Relaxed structures: PbI2 on PbFI

In the stack, the two sheets are strained by up to about 3% to share a cell.

The stack (F24I48Pb36), relaxed in r2SCAN+rVV10:
108
Lattice="13.4478 0 0 4.9143 15.8308 0 0 0 27.662" pbc="T T F"
I 11.412 0.66 7.031
I 7.337 1.978 7.031
I 3.264 3.298 7.031
I 12.641 4.617 7.031
I 8.568 5.937 7.031
I 4.493 7.256 7.031
I 13.868 8.575 7.031
I 9.795 9.894 7.031
I 5.722 11.214 7.031
I 15.097 12.532 7.031
I 11.024 13.852 7.031
I 6.951 15.171 7.031
Pb 4.688 0.659 8.624
Pb 0.613 1.978 8.624
Pb 9.988 3.298 8.625
Pb 5.917 4.617 8.626
Pb 1.843 5.936 8.624
Pb 11.217 7.256 8.624
Pb 7.144 8.574 8.626
Pb 3.072 9.895 8.626
Pb 12.447 11.214 8.624
Pb 8.373 12.532 8.624
Pb 4.299 13.852 8.626
Pb 13.676 15.173 8.625
F 7.954 3.957 10.05
F 0.002 0.002 10.072
F 2.652 1.316 10.056
F 9.376 1.317 10.072
F 5.298 2.639 10.073
F 12.025 2.643 10.055
F 1.229 3.957 10.073
F 3.881 5.274 10.054
F 10.608 5.274 10.075
F 6.529 6.597 10.069
F 13.253 6.6 10.057
F 9.184 7.917 10.054
F 15.903 7.915 10.071
F 5.11 9.232 10.05
F 11.833 9.231 10.076
F 7.759 10.555 10.073
F 14.478 10.554 10.053
F 3.686 11.875 10.067
F 10.409 11.872 10.054
F 6.339 13.192 10.054
F 13.059 13.192 10.074
F 8.985 14.515 10.076
F 15.708 14.515 10.051
F 11.637 15.828 10.054
Pb 11.408 0.662 11.506
Pb 7.341 1.978 11.507
Pb 3.266 3.296 11.502
Pb 12.635 4.614 11.504
Pb 8.569 5.932 11.503
Pb 4.494 7.252 11.495
Pb 13.864 8.574 11.498
Pb 9.798 9.894 11.5
Pb 5.725 11.215 11.494
Pb 15.093 12.537 11.499
Pb 11.028 13.855 11.504
Pb 6.953 15.174 11.501
I 3.08 9.909 13.039
I 4.688 0.653 13.111
I 14.057 1.984 13.106
I 9.989 3.296 13.107
I 5.933 4.602 13.076
I 1.863 5.945 13.088
I 11.22 7.252 13.113
I 7.142 8.554 13.052
I 12.448 11.223 13.106
I 8.354 12.52 13.09
I 17.728 13.863 13.058
I 13.671 15.182 13.101
I 7.047 1.514 16.837
I 11.525 1.5 16.841
I 9.384 5.473 16.844
I 2.564 1.508 16.858
I 4.893 5.482 16.878
I 13.855 5.458 16.868
I 7.26 9.447 16.9
I 11.738 9.422 16.862
I 16.215 9.41 16.912
I 5.144 13.37 16.893
I 9.626 13.394 16.867
I 14.098 13.37 16.854
Pb 0.31 0.174 18.777
Pb 4.793 0.17 18.773
Pb 9.275 0.172 18.769
Pb 2.659 4.127 18.778
Pb 7.145 4.127 18.773
Pb 11.625 4.13 18.772
Pb 5.009 8.083 18.792
Pb 9.495 8.084 18.78
Pb 13.969 8.084 18.785
Pb 7.359 12.043 18.787
Pb 11.84 12.042 18.775
Pb 16.319 12.045 18.786
I 4.891 2.792 20.687
I 9.37 2.786 20.686
I 13.853 2.79 20.686
I 2.757 6.745 20.689
I 7.242 6.743 20.689
I 11.72 6.74 20.69
I 5.11 10.708 20.691
I 9.596 10.702 20.691
I 14.074 10.703 20.69
I 7.458 14.669 20.689
I 11.942 14.662 20.686
I 16.421 14.665 20.687
